Relaxed surfaces of WNi3 (Pmmn)

Miller indices refer to the conventional cell with roughly a = 4.2 Å, b = 5.1 Å, c = 4.5 Å. A slab's termination, or an adsorbate's site, needn't be the most stable one. Unless it was free, the lattice is the bulk crystal's, which may come from another functional.

A (001) slab (18 Ni and 6 W atoms), relaxed in r2SCAN:
24
Lattice="4.2051 0 0 0 4.9872 0 0 0 26.5763" pbc="T T F"
Ni 1.051 0.004 7.477
Ni 1.051 2.49 7.477
Ni 3.154 3.74 8.09
W 3.154 1.247 8.198
W 1.051 3.74 9.535
Ni 1.051 1.247 9.667
Ni 3.154 0 10.36
Ni 3.154 2.494 10.36
Ni 1.051 0.007 11.797
Ni 1.051 2.487 11.797
W 3.154 1.247 12.603
Ni 3.154 3.74 12.558
Ni 1.051 1.247 14.018
W 1.051 3.74 13.973
Ni 3.154 2.5 14.779
Ni 3.154 4.98 14.779
Ni 1.051 0 16.217
Ni 1.051 2.493 16.217
Ni 3.154 3.74 16.909
W 3.154 1.247 17.042
W 1.051 3.74 18.379
Ni 1.051 1.247 18.486
Ni 3.154 2.497 19.099
Ni 3.154 4.984 19.099

A (100) slab (18 Ni and 6 W atoms), relaxed in r2SCAN:
24
Lattice="4.4136 0 0 0 4.9872 0 0 0 25.2527" pbc="T T F"
Ni 1.475 0.025 7.396
Ni 3.665 1.247 7.388
Ni 1.475 2.469 7.396
W 3.735 3.74 7.486
W 0.67 1.247 9.425
Ni 2.908 2.5 9.486
Ni 0.703 3.74 9.482
Ni 2.908 4.981 9.486
Ni 1.501 0.012 11.565
Ni 3.689 1.247 11.58
Ni 1.501 2.482 11.565
W 3.727 3.74 11.592
W 0.687 1.247 13.661
Ni 2.913 2.506 13.687
Ni 0.725 3.74 13.672
Ni 2.913 4.975 13.687
Ni 1.506 0.007 15.766
Ni 3.711 1.247 15.77
Ni 1.506 2.487 15.766
W 3.743 3.74 15.828
W 0.679 1.247 17.767
Ni 2.939 2.518 17.857
Ni 0.749 3.74 17.865
Ni 2.939 4.963 17.857

A (011) slab (24 Ni and 8 W atoms), relaxed in r2SCAN:
32
Lattice="4.2051 0 0 0 6.6597 0 0 0 27.395" pbc="T T F"
Ni 3.154 2.395 7.429
Ni 1.051 0.927 7.679
Ni 3.154 4.72 8.311
W 1.051 3.267 8.473
W 3.154 0.506 8.988
Ni 1.051 5.692 9.239
Ni 3.154 2.869 9.92
Ni 1.051 1.438 10.119
Ni 3.154 5.257 10.691
Ni 1.051 3.805 10.929
Ni 3.154 0.988 11.507
W 1.051 6.182 11.731
W 3.154 3.417 12.371
Ni 1.051 1.936 12.561
Ni 3.154 5.802 13.162
Ni 1.051 4.349 13.422
Ni 3.154 1.501 13.973
Ni 1.051 0.048 14.233
Ni 3.154 3.914 14.834
W 1.051 2.433 15.024
W 3.154 6.328 15.664
Ni 1.051 4.862 15.888
Ni 3.154 2.045 16.466
Ni 1.051 0.593 16.704
Ni 3.154 4.412 17.276
Ni 1.051 2.981 17.475
Ni 3.154 0.158 18.156
W 1.051 5.344 18.407
W 3.154 2.583 18.922
Ni 1.051 1.13 19.084
Ni 3.154 4.923 19.716
Ni 1.051 3.455 19.966

A (021) slab (30 Ni and 10 W atoms), relaxed in r2SCAN:
40
Lattice="4.2051 0 0 0 10.1386 0 0 0 24.1382" pbc="T T F"
Ni 3.154 1.239 7.395
Ni 3.154 3.745 7.52
Ni 3.154 8.828 7.499
W 3.154 6.288 7.578
Ni 1.051 5.017 7.997
Ni 1.051 7.566 8.006
Ni 1.051 10.075 8.047
W 1.051 2.444 8.083
W 3.154 0.043 9.512
Ni 3.154 2.548 9.623
Ni 3.154 5.048 9.588
Ni 3.154 7.598 9.606
Ni 1.051 1.27 10.234
Ni 1.051 3.77 10.247
W 1.051 6.306 10.16
Ni 1.051 8.845 10.232
Ni 3.154 1.296 11.745
Ni 3.154 6.382 11.741
Ni 3.154 8.896 11.728
W 3.154 3.858 11.771
Ni 1.051 2.547 12.393
Ni 1.051 5.085 12.41
Ni 1.051 7.599 12.398
W 1.051 10.124 12.367
Ni 3.154 0.073 13.891
Ni 3.154 2.573 13.905
Ni 3.154 5.136 13.906
W 3.154 7.675 13.978
Ni 1.051 1.295 14.515
Ni 1.051 6.384 14.533
Ni 1.051 8.933 14.55
W 1.051 3.799 14.626
W 3.154 1.399 16.055
Ni 3.154 3.906 16.091
Ni 3.154 6.415 16.132
Ni 3.154 8.964 16.141
Ni 1.051 0.097 16.618
Ni 1.051 5.153 16.639
W 1.051 7.693 16.56
Ni 1.051 2.604 16.743
